Relaxed structures from a DFT study of Cl on O's site in amorphous In-Zn oxide (In:Zn = 1:3)

They can include metastable forms and reference structures, such as a clean host or a free molecule. Learned potentials proposed many of the starting structures, and made any amorphous part.

A periodic cell (ClIn18O80Zn54, charge +1), relaxed in r2SCAN:
153
Lattice="12.2725 0 0 0 12.2725 0 0 0 12.2725" pbc="T T T"
Zn 1.964 0.489 0.077
O 9.867 6.447 0.148
O 0.208 9.125 0.086
O 6.956 1.849 0.196
Zn 2.254 9.414 0.254
In 9.01 1.562 0.443
O 12.223 12.142 0.352
Zn 5.381 5.014 0.607
O 4.67 6.839 0.565
O 9.373 10.158 0.636
Zn 3.417 2.799 0.682
Zn 9.091 8.159 0.71
O 10.858 2.495 0.85
In 10.356 4.54 0.873
O 0.214 4.589 1.141
O 7.25 5.271 1.209
O 1.875 7.564 1.351
Zn 5.164 11.11 1.399
O 3.851 9.64 1.485
O 1.997 1.818 1.551
Zn 5.84 2.203 1.744
O 4.59 3.717 1.855
Zn 12.235 8.625 1.941
Zn 0.256 2.686 2.096
O 8.947 0.453 2.185
O 6.995 10.683 2.196
Zn 1.022 5.91 2.282
Zn 7.151 6.775 2.35
Zn 0.206 11.835 2.337
O 5.013 0.507 2.368
In 3.792 7.502 2.435
Zn 9.487 10.748 2.492
O 8.587 8.116 2.64
Zn 7.931 4.226 2.914
O 9.883 4.709 2.863
O 11.465 10.203 2.873
Zn 7.141 0.276 2.994
Zn 3.187 0.996 2.994
O 2.767 5.739 3.07
O 11.922 1.19 3.191
O 7.143 2.545 3.178
O 11.963 7.131 3.172
O 2.052 11.671 3.241
Zn 3.281 10.221 3.268
O 5.715 7.528 3.391
Zn 10.058 0.909 3.74
In 6.762 9.342 3.71
In 9.869 6.768 3.754
In 3.693 4.169 3.883
O 2.744 8.455 4.009
O 7.89 5.818 4.083
O 0.515 3.632 4.29
O 3.887 2.151 4.424
Zn 10.884 3.948 4.371
O 9.392 11.357 4.439
O 4.853 10.067 4.54
Zn 1.009 7.832 4.558
O 6.689 0.337 4.897
O 5.456 4.581 4.921
In 6.129 2.495 5.036
Zn 0.107 1.774 5.064
Zn 6.24 6.364 5.101
Zn 1.598 11.413 5.143
O 10.298 2.232 5.154
In 11.027 10.267 5.196
Zn 4.981 11.875 5.218
O 10.277 8.213 5.267
O 0.755 9.579 5.529
O 10.32 5.349 5.635
Zn 3.788 8.592 5.579
O 12.11 12.089 5.589
O 7.517 9.504 5.65
Zn 1.032 4.703 5.867
Zn 8.395 4.922 5.87
Zn 8.035 11.469 5.884
O 2.93 4.282 5.966
O 3.237 12.19 5.995
O 0.945 6.661 6.108
O 7.695 3.188 6.312
Zn 11.391 6.994 6.357
O 5.044 7.354 6.39
In 3.216 2.233 6.568
O 7.69 6.528 6.68
Zn 4.125 5.556 6.757
O 1.157 1.887 6.869
O 5.267 1.858 6.943
In 8.888 8.325 6.909
Zn 6.032 9.058 6.856
In 9.394 2.052 6.997
O 3.264 9.175 7.417
Zn 1.251 9.355 7.353
O 10.099 10.094 7.364
Zn 0.136 0.181 7.453
O 8.23 0.303 7.513
O 5.716 10.92 7.496
O 0.156 4.573 7.745
Zn 10.506 5.026 7.775
In 3.588 11.231 7.819
Zn 6.539 3.13 7.951
O 5.605 4.796 7.986
O 10.317 7.012 8.012
Zn 6.255 0.531 8.114
O 1.483 11.213 8.147
O 10.923 1.163 8.201
O 9.343 3.664 8.386
O 2.934 6.091 8.448
Zn 0.957 6.289 8.4
O 7.316 8.578 8.427
In 6.842 6.431 8.587
O 0.578 8.27 8.738
In 0.708 2.79 8.759
O 2.967 3.059 8.764
Zn 11.121 9.228 8.786
In 3.632 7.974 9.13
In 9.604 11.929 9.098
Zn 6.474 10.278 9.269
O 4.359 0.07 9.38
O 6.666 1.924 9.526
In 4.203 4.709 9.552
O 11.448 11.019 9.819
Zn 3.215 1.565 9.941
O 5.196 6.727 9.899
O 8.319 6.405 10.05
Zn 1.069 11.518 10.016
Zn 9.872 2.94 10.056
O 4.938 9.391 10.092
O 8.131 10.762 10.122
Zn 10.297 6.686 10.177
Zn 8.387 8.653 10.195
O 1.241 1.203 10.284
O 12.187 6.198 10.318
O 11.788 3.243 10.457
O 10.306 8.656 10.502
O 9.819 1.033 10.841
Zn 0.492 8.008 10.757
O 2.481 8.117 10.879
Zn 4.19 10.974 10.909
Zn 7.077 3.212 10.974
O 5.461 4.184 11.133
Zn 5.741 0.965 11.152
Zn 0.212 4.724 11.443
Zn 5.612 7.918 11.433
Zn 11.756 1.488 11.51
O 2.364 11.068 11.454
O 8.874 3.747 11.602
Cl 2.529 4.553 11.555
O 3.88 1.42 11.741
Zn 8.089 5.674 11.774
In 11.055 10.512 11.789
O 7.378 8.486 11.924
O 5.854 11.41 11.866
Zn 2.846 6.758 12.136
Zn 7.543 10.503 12.174

A periodic cell (ClIn18O80Zn54, charge +1), relaxed in HSE06:
153
Lattice="12.2725 0 0 0 12.2725 0 0 0 12.2725" pbc="T T T"
Zn 1.967 0.494 0.053
O 9.877 6.432 0.142
O 0.207 9.126 0.092
O 6.974 1.854 0.204
Zn 2.262 9.411 0.247
O 12.228 12.145 0.347
In 9.016 1.57 0.457
Zn 5.384 5.017 0.615
O 4.673 6.846 0.57
O 9.378 10.171 0.615
Zn 3.409 2.8 0.673
Zn 9.099 8.163 0.687
O 10.851 2.509 0.837
In 10.358 4.546 0.886
O 0.208 4.592 1.132
O 7.248 5.287 1.216
O 1.886 7.567 1.351
Zn 5.204 11.096 1.407
O 2 1.811 1.541
O 3.863 9.64 1.491
Zn 5.848 2.2 1.755
O 4.592 3.704 1.845
Zn 12.223 8.633 1.949
Zn 0.253 2.668 2.075
O 8.945 0.456 2.184
O 7.016 10.669 2.249
Zn 1.03 5.915 2.273
Zn 0.202 11.839 2.344
O 5.024 0.498 2.368
Zn 7.169 6.797 2.356
In 3.788 7.498 2.434
Zn 9.455 10.734 2.49
O 8.626 8.101 2.616
Zn 7.909 4.244 2.913
O 9.877 4.71 2.863
O 11.452 10.21 2.871
Zn 7.145 0.273 3.014
Zn 3.196 0.991 2.986
O 2.786 5.722 3.049
O 11.911 1.197 3.188
O 7.146 2.546 3.188
O 11.966 7.128 3.168
O 2.056 11.668 3.248
Zn 3.273 10.209 3.263
O 5.713 7.537 3.384
In 9.872 6.764 3.745
In 6.72 9.344 3.739
Zn 10.058 0.893 3.751
In 3.718 4.173 3.88
O 2.74 8.443 4.005
O 7.898 5.832 4.087
O 0.495 3.628 4.325
O 3.877 2.161 4.419
Zn 10.865 3.936 4.379
O 9.397 11.351 4.449
Zn 1.001 7.834 4.565
O 4.833 10.067 4.558
O 6.688 0.341 4.916
O 5.483 4.561 4.886
In 6.139 2.492 5.037
Zn 0.084 1.778 5.072
Zn 6.229 6.355 5.098
Zn 1.593 11.419 5.145
O 10.277 2.222 5.168
In 11.023 10.264 5.2
O 10.273 8.201 5.252
Zn 4.988 11.866 5.251
O 0.744 9.583 5.532
O 10.311 5.338 5.642
Zn 3.769 8.595 5.584
O 7.515 9.491 5.647
O 12.109 12.093 5.59
Zn 1.046 4.708 5.875
Zn 8.385 4.926 5.874
Zn 8.041 11.46 5.893
O 2.95 4.289 5.959
O 3.234 12.194 6.008
O 0.936 6.666 6.114
O 7.688 3.185 6.323
Zn 11.376 6.985 6.35
O 5.029 7.354 6.374
In 3.215 2.241 6.546
O 7.674 6.53 6.685
Zn 4.098 5.579 6.792
O 1.173 1.895 6.901
O 5.252 1.865 6.93
In 8.891 8.305 6.894
Zn 6.037 9.044 6.854
In 9.376 2.04 7.004
O 10.101 10.058 7.333
O 3.261 9.174 7.435
Zn 1.25 9.36 7.359
Zn 0.129 0.196 7.453
O 8.218 0.299 7.526
O 5.699 10.913 7.485
O 0.181 4.576 7.757
Zn 10.528 4.999 7.756
In 3.574 11.227 7.816
Zn 6.511 3.133 7.942
O 5.6 4.81 7.996
O 10.306 6.988 8.004
Zn 6.238 0.536 8.107
O 1.478 11.216 8.147
O 10.884 1.125 8.194
O 9.364 3.646 8.378
Zn 0.952 6.305 8.412
O 7.32 8.57 8.414
O 2.937 6.104 8.47
In 6.845 6.432 8.59
O 0.554 8.284 8.738
In 0.767 2.82 8.773
O 2.988 3.078 8.78
Zn 11.101 9.245 8.792
In 3.633 7.982 9.144
In 9.589 11.951 9.123
Zn 6.465 10.26 9.246
O 4.355 0.056 9.363
O 6.643 1.929 9.525
In 4.215 4.727 9.564
O 11.428 11.029 9.839
Zn 3.234 1.562 9.933
O 5.199 6.743 9.885
O 8.31 6.403 10.044
Zn 1.063 11.521 10.013
Zn 9.886 2.951 10.062
O 4.934 9.394 10.094
O 8.124 10.762 10.092
Zn 10.298 6.691 10.156
Zn 8.39 8.637 10.176
O 1.257 1.205 10.282
O 12.189 6.199 10.321
O 11.811 3.235 10.44
O 10.303 8.652 10.503
Zn 0.486 8.01 10.755
O 9.803 1.041 10.855
O 2.477 8.113 10.876
Zn 4.198 10.987 10.906
Zn 7.076 3.204 10.977
O 5.481 4.217 11.127
Zn 5.757 0.964 11.171
Zn 0.218 4.721 11.435
Zn 5.613 7.923 11.433
O 2.369 11.064 11.448
Zn 11.747 1.482 11.493
O 8.877 3.753 11.602
Cl 2.539 4.558 11.552
O 3.896 1.425 11.734
Zn 8.107 5.668 11.776
In 11.071 10.516 11.803
O 7.385 8.487 11.905
O 5.867 11.406 11.87
Zn 2.855 6.764 12.138
Zn 7.568 10.501 12.11

A periodic cell (ClIn18O80Zn54, charge -1), relaxed in r2SCAN:
153
Lattice="12.2725 0 0 0 12.2725 0 0 0 12.2725" pbc="T T T"
O 0.929 2.939 0.14
O 0.179 9.185 0.143
O 6.893 1.864 0.218
Zn 2.13 0.353 0.283
O 9.841 6.483 0.334
Zn 2.23 9.435 0.322
In 9.013 1.822 0.443
O 0.024 12.237 0.437
Zn 5.317 4.921 0.595
O 4.756 6.834 0.603
O 9.387 10.188 0.648
Zn 2.871 2.869 0.698
Zn 9.064 8.198 0.75
O 10.634 2.908 1.117
In 11.067 4.982 1.243
O 7.194 5.18 1.222
O 1.946 7.624 1.341
Zn 5.243 11.063 1.433
O 3.888 9.647 1.513
Zn 5.667 2.251 1.68
Zn 0.139 2.215 1.77
O 4.326 3.667 1.768
O 2.12 1.446 1.855
Zn 12.095 8.684 1.959
O 8.919 0.548 2.138
Zn 1.01 6.004 2.14
Zn 7.133 6.703 2.335
O 7.075 10.691 2.255
O 5.103 0.468 2.39
In 3.814 7.449 2.462
Zn 9.394 10.85 2.488
Zn 0.321 11.758 2.459
O 8.516 8.109 2.694
Zn 8.047 4.193 2.836
O 11.393 10.245 2.907
Zn 7.111 0.375 2.96
O 9.926 4.854 2.968
O 2.681 5.724 3.046
O 7.038 2.613 3.118
Zn 3.329 0.821 3.172
O 11.881 1.103 3.213
O 11.938 7.218 3.19
Zn 3.372 10.144 3.333
O 5.726 7.512 3.395
O 2.088 11.515 3.398
Zn 10.002 0.963 3.702
In 6.818 9.306 3.73
In 9.814 6.815 3.843
In 3.577 4.12 3.858
O 7.856 5.777 4.105
O 2.783 8.39 4.053
O 0.533 3.62 4.43
Zn 10.934 3.982 4.399
O 3.929 2.14 4.473
Zn 0.999 7.848 4.536
O 9.378 11.396 4.455
O 4.916 10.017 4.611
O 6.7 0.357 4.901
O 5.342 4.62 4.921
Zn 0.112 1.761 5.039
In 6.091 2.519 5.003
O 10.273 2.254 5.121
Zn 6.244 6.351 5.093
In 11.013 10.294 5.205
O 10.285 8.232 5.332
Zn 1.613 11.364 5.275
Zn 5.063 11.805 5.354
Zn 3.799 8.532 5.626
O 0.728 9.556 5.553
O 12.114 12.082 5.622
O 10.32 5.361 5.694
O 7.552 9.494 5.69
Zn 1.053 4.772 5.888
Zn 8.398 4.907 5.88
Zn 8.025 11.474 5.882
O 2.919 4.247 5.988
O 0.963 6.719 6.11
O 3.278 12.157 6.054
O 7.662 3.173 6.255
Zn 11.411 6.983 6.423
O 5.084 7.331 6.415
In 3.236 2.201 6.588
Zn 4.208 5.482 6.695
O 7.713 6.516 6.719
O 1.178 1.826 6.836
O 5.28 1.838 6.944
In 9.343 1.994 6.933
Zn 6.062 9.016 6.875
In 8.911 8.319 6.976
O 3.252 9.13 7.434
Zn 1.231 9.227 7.359
O 10.108 10.093 7.432
Zn 0.139 0.161 7.501
O 8.186 0.27 7.53
O 5.692 10.885 7.507
O 0.168 4.629 7.731
Zn 10.495 4.966 7.778
Zn 6.572 3.086 7.942
In 3.554 11.178 7.877
O 5.659 4.772 7.986
Zn 6.211 0.497 8.143
O 10.843 1.089 8.143
O 10.308 6.963 8.056
O 1.446 11.104 8.13
O 9.272 3.618 8.301
O 2.952 6.089 8.414
Zn 0.967 6.259 8.52
O 7.343 8.549 8.478
In 0.752 2.814 8.641
In 6.915 6.374 8.65
O 2.987 3.037 8.747
O 0.547 8.209 8.788
Zn 11.132 9.233 8.857
In 3.651 7.944 9.143
In 9.616 11.911 9.121
Zn 6.503 10.245 9.277
O 4.307 0.045 9.418
O 6.601 1.863 9.512
In 4.205 4.688 9.505
O 5.227 6.717 9.9
O 11.465 10.996 9.878
O 1.194 1.128 9.972
Zn 3.137 1.552 9.992
Zn 9.823 2.822 9.961
Zn 1.104 11.45 10.017
O 4.963 9.369 10.089
O 8.15 10.755 10.128
O 11.689 3.221 10.169
O 8.34 6.385 10.167
Zn 10.313 6.633 10.172
Zn 8.433 8.607 10.256
O 12.178 6.124 10.432
O 10.345 8.598 10.543
Zn 0.43 7.971 10.85
O 2.439 8.226 10.847
Zn 6.982 3.184 10.911
Zn 4.208 10.925 10.922
O 9.948 0.985 10.958
O 5.402 4.158 11.101
Zn 5.625 1.006 11.24
Zn 12 1.562 11.358
O 8.763 3.616 11.391
Zn 0.224 4.467 11.382
Cl 2.578 4.867 11.418
Zn 5.702 7.862 11.433
O 2.378 11.054 11.474
O 3.763 1.49 11.802
Zn 8.327 5.454 11.898
In 11.083 10.683 11.883
O 5.846 11.424 11.88
O 7.386 8.567 11.953
Zn 2.975 6.928 12.101
Zn 7.582 10.578 12.136

A periodic cell (ClIn18O80Zn54, charge -1), relaxed in HSE06:
153
Lattice="12.2725 0 0 0 12.2725 0 0 0 12.2725" pbc="T T T"
O 0.943 2.932 0.135
O 0.182 9.177 0.145
O 6.902 1.875 0.229
Zn 2.115 0.362 0.254
Zn 2.242 9.424 0.302
O 9.819 6.493 0.409
O 0.02 12.239 0.427
In 9.013 1.84 0.454
Zn 5.312 4.928 0.592
O 4.744 6.842 0.602
O 9.393 10.205 0.63
Zn 2.886 2.852 0.697
Zn 9.044 8.219 0.759
O 10.64 2.923 1.083
O 7.182 5.192 1.226
In 11.053 4.993 1.264
O 1.953 7.622 1.345
Zn 5.272 11.056 1.439
O 3.898 9.649 1.512
Zn 5.678 2.247 1.703
O 2.123 1.431 1.845
Zn 0.143 2.229 1.768
O 4.335 3.662 1.77
Zn 12.099 8.683 1.968
O 8.918 0.562 2.142
Zn 1.024 5.992 2.144
Zn 7.128 6.712 2.34
O 7.089 10.684 2.292
O 5.113 0.458 2.4
In 3.809 7.451 2.459
Zn 9.382 10.856 2.483
Zn 0.323 11.773 2.473
O 8.504 8.115 2.704
Zn 8.019 4.21 2.839
O 11.393 10.252 2.898
Zn 7.116 0.368 2.983
O 9.914 4.842 2.98
O 2.707 5.717 3.045
O 7.034 2.614 3.142
Zn 3.333 0.827 3.164
O 11.877 1.119 3.208
O 11.941 7.21 3.188
Zn 3.37 10.134 3.326
O 5.715 7.521 3.392
O 2.097 11.514 3.403
Zn 10.011 0.943 3.717
In 6.81 9.298 3.744
In 9.806 6.807 3.817
In 3.616 4.129 3.858
O 2.783 8.384 4.049
O 7.855 5.79 4.109
O 0.514 3.619 4.448
Zn 10.914 3.964 4.411
O 3.934 2.149 4.471
Zn 1 7.842 4.542
O 9.388 11.386 4.464
O 4.914 10.012 4.614
O 6.706 0.356 4.924
O 5.359 4.61 4.928
Zn 0.1 1.763 5.046
In 6.096 2.509 5.015
O 10.258 2.236 5.142
Zn 6.235 6.354 5.089
In 11.011 10.281 5.212
O 10.271 8.207 5.3
Zn 1.611 11.359 5.272
Zn 5.076 11.786 5.376
Zn 3.797 8.54 5.624
O 0.719 9.551 5.554
O 12.116 12.076 5.613
O 10.307 5.34 5.698
O 7.553 9.483 5.686
Zn 1.07 4.768 5.891
Zn 8.383 4.91 5.886
Zn 8.04 11.465 5.897
O 2.937 4.248 5.978
O 0.954 6.717 6.115
O 3.281 12.153 6.058
O 7.656 3.167 6.268
Zn 11.394 6.969 6.391
O 5.076 7.335 6.405
In 3.235 2.207 6.573
Zn 4.211 5.484 6.714
O 7.698 6.518 6.729
O 1.191 1.826 6.851
O 5.266 1.842 6.941
In 9.333 1.985 6.946
Zn 6.075 9.004 6.874
In 8.916 8.298 6.956
O 3.255 9.128 7.447
Zn 1.236 9.225 7.36
O 10.129 10.043 7.369
Zn 0.129 0.164 7.491
O 5.685 10.878 7.504
O 8.186 0.27 7.551
O 0.195 4.621 7.736
Zn 10.525 4.929 7.739
Zn 6.548 3.087 7.939
In 3.544 11.172 7.867
O 5.662 4.783 8.006
O 10.299 6.931 8.026
Zn 6.2 0.501 8.14
O 10.825 1.066 8.14
O 1.441 11.103 8.127
O 9.289 3.607 8.292
O 2.96 6.098 8.427
Zn 0.967 6.269 8.518
O 7.358 8.545 8.47
In 0.785 2.821 8.648
O 3 3.046 8.746
In 6.92 6.381 8.658
O 0.522 8.219 8.783
Zn 11.119 9.272 8.854
In 3.653 7.946 9.152
In 9.597 11.977 9.185
Zn 6.501 10.225 9.263
O 4.299 0.031 9.395
O 6.582 1.866 9.517
In 4.207 4.701 9.51
O 5.235 6.734 9.889
O 11.434 11.017 9.901
O 1.202 1.132 9.969
Zn 3.15 1.547 9.975
Zn 9.83 2.873 9.98
Zn 1.091 11.458 10.008
Zn 10.324 6.642 10.081
O 4.955 9.373 10.09
O 8.147 10.765 10.107
O 11.708 3.22 10.155
O 8.346 6.386 10.161
Zn 8.441 8.592 10.25
O 12.172 6.119 10.427
O 10.35 8.587 10.522
Zn 0.416 7.967 10.84
O 2.437 8.204 10.843
Zn 6.972 3.184 10.918
Zn 4.21 10.942 10.915
O 9.921 1.02 10.962
O 5.401 4.179 11.094
Zn 5.637 1.007 11.26
Zn 12.001 1.578 11.356
O 8.748 3.634 11.399
Zn 0.224 4.465 11.385
Cl 2.579 4.85 11.409
Zn 5.687 7.876 11.437
O 2.374 11.048 11.463
O 3.768 1.482 11.787
Zn 8.347 5.473 11.908
O 7.384 8.576 11.935
In 11.107 10.675 11.904
O 5.851 11.423 11.883
Zn 2.959 6.907 12.105
Zn 7.597 10.584 12.09
